Relaxed surfaces of RaAs8 (P-1)

Miller indices refer to the conventional cell with roughly a = 7.3 Å, b = 7.8 Å, c = 9.3 Å, alpha = 86.5°, beta = 83.9°, gamma = 70.4°. A slab's termination, or an adsorbate's site, needn't be the most stable one. Unless it was free, the lattice is the bulk crystal's, which may come from another functional.

A (001) slab (32 As and 4 Ra atoms), relaxed in r2SCAN:
36
Lattice="7.2315 0 0 2.6457 7.4245 0 0 0 32.6357" pbc="T T F"
As 4.841 6.226 7.919
As 5.672 4.004 7.958
As 2.342 3.152 8.537
Ra 8.236 6.454 8.874
As 4.464 2.623 9.553
As 0.824 1.615 9.651
As 4.972 7.13 10.196
As 3.293 5.736 11.348
As 6.897 4.564 11.648
As 4.575 3.71 11.8
As 0.924 2.47 11.969
As 6.439 1.088 13.092
As 3.434 6.695 13.594
As 7.098 5.678 13.9
Ra 3.21 1.804 14.702
As 2.029 5.161 14.83
As 5.774 4.046 15.214
As 6.909 1.91 15.349
As 5.453 6.832 17.287
As 6.588 4.697 17.422
As 3.101 3.581 17.806
Ra 9.152 6.938 17.933
As 5.264 3.064 18.736
As 1.697 2.047 19.042
As 3.277 0.23 19.543
As 4.206 6.273 20.667
As 7.787 5.033 20.835
As 5.465 4.178 20.988
As 1.837 3.006 21.288
As 7.391 1.612 22.44
As 4.307 7.127 22.984
As 7.898 6.12 23.082
Ra 4.126 2.288 23.761
As 2.789 5.59 24.098
As 7.521 2.517 24.716
As 6.69 4.738 24.678

A (011) slab (32 As and 4 Ra atoms), relaxed in r2SCAN:
36
Lattice="7.2315 0 0 1.8174 11.6256 0 0 0 28.2014" pbc="T T F"
As 2.271 7.511 8.329
As 6.008 7.324 8.691
As 7.555 9.226 8.662
As 4.193 8.892 8.752
As 1.356 3.781 9.41
As 2.671 5.737 10.046
As 6.879 10.731 10.48
As 6.368 6.316 10.987
Ra 4.98 3.006 11.098
As 1.474 2.496 11.416
Ra 2.949 10.551 11.36
As 1.409 7.049 11.667
As 5.091 7.92 12.308
As 6.892 9.588 12.654
As 7.593 3.793 13.183
As 1.638 5.789 13.817
As 5.364 11.181 13.777
As 3.826 4.762 13.912
As 4.94 1.456 14.289
As 7.128 0.429 14.385
As 5.219 6.663 14.425
As 1.172 2.425 15.018
As 3.691 8.256 15.547
As 5.491 9.924 15.893
As 1.943 10.794 16.534
As 7.292 3.722 16.786
Ra 7.634 7.293 16.842
Ra 3.786 3.212 17.104
As 4.215 11.528 17.215
As 3.704 7.113 17.721
As 6.095 0.481 18.156
As 7.409 2.437 18.791
As 6.389 8.951 19.449
As 3.027 8.617 19.539
As 4.575 10.519 19.51
As 8.312 10.333 19.873

A (011) slab (32 As and 4 Ra atoms), relaxed in r2SCAN:
36
Lattice="7.2315 0 0 1.8174 11.6256 0 0 0 28.2014" pbc="T T F"
As 2.238 7.5 8.315
As 7.533 9.21 8.649
As 5.982 7.309 8.688
As 4.165 8.871 8.765
As 1.192 3.798 9.405
As 2.599 5.7 10.01
As 6.863 10.725 10.469
As 6.347 6.313 10.99
Ra 4.989 3.006 11.095
As 1.467 2.5 11.394
Ra 2.938 10.567 11.369
As 1.392 7.046 11.651
As 5.076 7.926 12.313
As 6.883 9.589 12.644
As 7.598 3.787 13.178
As 1.628 5.794 13.807
As 5.367 11.184 13.78
As 3.814 4.767 13.906
As 4.952 1.451 14.296
As 7.137 0.424 14.395
As 5.215 6.66 14.422
As 1.167 2.431 15.023
As 3.7 8.255 15.558
As 5.507 9.918 15.889
As 1.959 10.798 16.55
As 7.298 3.718 16.807
Ra 7.645 7.277 16.832
Ra 3.776 3.212 17.106
As 4.235 11.531 17.211
As 3.72 7.119 17.732
As 6.166 0.519 18.192
As 7.573 2.42 18.797
As 6.418 8.973 19.436
As 4.601 10.535 19.513
As 3.05 8.634 19.552
As 8.344 10.344 19.886

A (111) slab (32 As and 4 Ra atoms), relaxed in r2SCAN:
36
Lattice="8.7266 0 0 3.7387 10.6573 0 0 0 26.439" pbc="T T F"
As 3.283 1.158 8.434
As 0.908 0.792 8.635
As 3.037 4.797 9.036
As 5.068 9.168 8.969
Ra 8.554 8.684 9.219
As 9.403 5.097 9.455
As 6.023 2.647 9.928
As 3.158 8.386 10.028
As 3.565 2.69 10.274
As 6.29 6.283 10.389
As 3.874 6.228 10.858
As 6.503 0.592 11.142
As 9.05 4.021 11.583
As 6.603 4.238 11.725
Ra 1.223 0.443 12.106
As 6.652 7.934 12.172
As 9.075 7.663 12.308
As 4.916 0.651 12.972
As 9.74 5.604 13.467
As 9.32 9.251 14.131
Ra 4.706 5.813 14.333
As 11.743 8.979 14.267
As 8.053 2.018 14.714
As 5.606 2.235 14.856
As 8.153 5.664 15.297
As 2.055 0.028 15.581
As 12.105 10.63 16.05
As 2.364 3.566 16.165
As 6.51 8.527 16.411
As 8.633 3.609 16.511
As 5.253 1.159 16.984
Ra 9.841 8.229 17.22
As 2.893 1.459 17.403
As 4.6 7.745 17.47
As 5.021 5.464 17.804
As 2.647 5.098 18.005

A (100) slab (32 As and 4 Ra atoms), relaxed in r2SCAN:
36
Lattice="7.8818 0 0 0.6919 9.3147 0 0 0 29.8504" pbc="T T F"
As 7.072 2.102 8.749
As 5.843 4.289 8.796
As 5.757 0.108 8.9
As 3.693 4.171 9.735
As 2.795 1.853 9.75
Ra 0.735 6.621 10.07
As 7.108 3.22 10.908
As 4.641 0.697 10.952
As 4.195 7.86 11.234
As 1.468 2.476 11.749
As 0.531 0.212 12.103
As 6.018 6.584 12.214
Ra 4.464 3.546 13.224
As 2.088 6.21 13.285
As 3.063 8.46 13.324
As 6.818 0.683 13.933
As 6.397 7.753 14.302
As 7.484 4.225 14.765
As 0.49 6.478 15.086
As 1.577 2.95 15.548
As 0.464 0.705 15.918
As 4.911 2.243 16.526
As 5.886 4.493 16.566
Ra 3.51 7.157 16.626
As 1.956 4.119 17.636
As 6.752 1.176 17.747
As 6.507 8.227 18.101
As 3.779 2.843 18.616
As 2.641 0.691 18.899
As 0.866 7.483 18.942
Ra 7.239 4.082 19.781
As 4.281 6.532 20.116
As 5.179 8.85 20.1
As 1.525 1.28 20.95
As 2.132 6.414 21.054
As 0.903 8.601 21.102

A (101) slab (32 As and 4 Ra atoms), relaxed in r2SCAN:
36
Lattice="7.8818 0 0 -1.7356 11.1599 0 0 0 26.558" pbc="T T F"
Ra 1.956 1.363 8.49
As 4.582 8.331 8.803
As 1.898 5.914 8.908
As 3.791 4.4 9.022
As 7.329 3.358 9.387
As 5.333 10.486 9.631
As 5.062 0.773 9.676
As 0.921 9.357 9.814
As 2.755 7.759 10.305
As 6.33 6.722 10.496
As 0.462 5.073 10.711
As 5.977 2.471 11.169
As 3.401 0.024 11.273
As 3.941 3.914 11.379
As -0.429 8.533 11.734
As 5.758 10.214 12.005
As 4.982 5.972 12.466
Ra 1.006 2.19 12.954
Ra 2.805 8.814 13.603
As 6.711 5.032 14.092
As 5.935 0.791 14.553
As 4.24 2.472 14.824
As -0.13 7.091 15.178
As 0.41 10.981 15.285
As 5.716 8.534 15.389
As 3.349 5.932 15.847
As 5.363 4.283 16.062
As 1.056 3.246 16.253
As 2.89 1.648 16.744
As 6.36 0.518 16.927
As -1.251 10.232 16.882
As 4.364 7.647 17.171
As 0.02 6.605 17.536
As 1.913 5.091 17.65
As 7.111 2.674 17.755
Ra 1.855 9.641 18.068

A (211) slab (64 As and 8 Ra atoms), relaxed in r2SCAN:
72
Lattice="11.7668 0 0 -3.2516 12.3186 0 0 0 28.2844" pbc="T T F"
As 11.679 0.082 8.11
As 8.439 8.86 8.155
As 5.218 10.618 8.314
As -0.132 3.769 8.397
As 8.456 1.946 8.517
As 3.258 1.937 8.569
As 0.084 7.489 8.608
As 8.351 5.368 8.934
Ra 4.906 5.043 9.047
Ra 1.353 11.07 9.214
As 6.199 8.627 9.297
As -2.19 10.649 9.3
As 1.08 1.868 9.432
As 1.17 5.546 9.523
As 9.577 0.016 9.555
As 9.65 7.294 9.601
As 6.341 1.812 9.753
As 9.678 3.588 9.9
As 3.585 7.278 11.476
As 6.927 9.027 11.588
As 3.582 3.629 11.77
As 0.273 5.438 11.866
As 3.518 10.834 11.944
As 7.01 2.334 12.009
As 0.396 9.136 12.051
As 3.607 0.147 12.285
Ra 8.564 12.131 12.267
Ra 8.361 5.901 12.536
As 4.853 5.52 12.605
As 1.354 3.391 12.822
As 4.839 8.933 12.801
As 1.595 7.191 12.943
As 8.129 0.279 12.966
As 4.823 2.054 13.14
As -1.728 8.97 13.202
As 1.601 10.736 13.5
As 10.514 2.112 14.785
As 2.077 3.878 15.082
As 7.293 10.794 15.144
As 7.238 0.25 15.319
As -1.247 5.657 15.342
As 7.277 3.914 15.483
As -1.005 9.456 15.462
Ra 3.754 6.946 15.748
As 7.263 7.328 15.679
As -0.007 0.382 15.999
Ra 3.552 0.717 16.017
As -0.047 3.712 16.233
As 8.597 2.014 16.341
As 5.105 10.514 16.276
As 0.076 7.41 16.419
As 8.533 9.219 16.515
As 5.188 3.821 16.696
As 8.53 5.569 16.809
As 2.438 9.26 18.384
As 5.775 11.036 18.532
As 5.79 0.513 18.729
As 2.465 5.554 18.684
As -0.821 7.302 18.762
As -0.731 10.98 18.852
As 2.538 2.198 18.985
As 5.917 4.221 18.988
Ra 10.762 1.777 19.071
Ra 7.209 7.805 19.238
As 3.764 7.48 19.35
As 0.265 5.359 19.676
As 8.858 10.911 19.715
As 3.659 10.902 19.768
As 0.48 9.079 19.888
As 6.897 2.229 19.971
As 3.676 3.987 20.13
As 3.688 0.447 20.175

A (211) slab (64 As and 8 Ra atoms), relaxed in r2SCAN:
72
Lattice="11.7668 0 0 -3.2516 12.3186 0 0 0 28.2844" pbc="T T F"
As 0.008 0.34 8.189
As 8.491 9.08 8.164
As -0.184 3.934 8.339
As 5.107 10.784 8.436
As 8.467 2.081 8.452
As 0.084 7.666 8.607
As 8.308 5.619 8.71
Ra 4.98 5.286 8.881
As 6.223 8.794 9.241
As -2.079 10.854 9.293
Ra 1.393 11.162 9.373
As 9.602 0.191 9.536
As 3.174 2.335 9.481
As 1.128 5.691 9.468
As 9.629 7.459 9.597
As 6.379 1.949 9.693
As 0.756 2.142 9.709
As 9.573 3.851 9.753
As 3.505 7.315 11.34
As 6.916 9.013 11.575
As 3.479 3.406 11.71
As 0.248 5.455 11.827
As 7.057 2.308 11.989
As 3.498 10.747 12.058
As 4.785 5.411 12.233
As 0.414 9.123 12.157
Ra 8.562 12.103 12.26
Ra 8.381 5.926 12.437
As 3.66 0.057 12.453
As 1.256 3.367 12.821
As 4.846 8.805 12.79
As 1.635 7.132 12.933
As 8.141 0.23 12.973
As 4.89 2.02 13.152
As -1.747 8.954 13.259
As 1.647 10.645 13.686
As 10.468 2.202 14.599
As 2.095 3.893 15.025
As 7.226 10.828 15.132
As 7.226 0.299 15.311
As -1.287 5.716 15.352
As 7.269 4.043 15.494
As -0.908 9.481 15.464
As -0.06 0.472 15.831
Ra 3.735 6.921 15.848
Ra 3.554 0.744 16.024
As -0.065 3.724 16.127
As 7.33 7.436 16.052
As 8.617 2.101 16.226
As 5.058 10.539 16.296
As 0.1 7.393 16.458
As 8.637 9.442 16.574
As 5.199 3.835 16.71
As 8.61 5.532 16.944
As 2.542 8.997 18.532
As -0.408 10.705 18.575
As 5.737 10.899 18.592
As 5.765 0.338 18.749
As 2.487 5.389 18.688
As -0.779 7.156 18.816
As 8.941 10.513 18.803
Ra 10.722 1.686 18.911
As 2.428 1.994 18.992
As 5.892 4.054 19.043
Ra 7.135 7.562 19.404
As 3.807 7.228 19.575
As 0.265 5.182 19.677
As 7.008 2.064 19.848
As 3.649 10.767 19.833
As 0.532 8.914 19.946
As 3.592 0.189 20.096
As 3.625 3.767 20.121
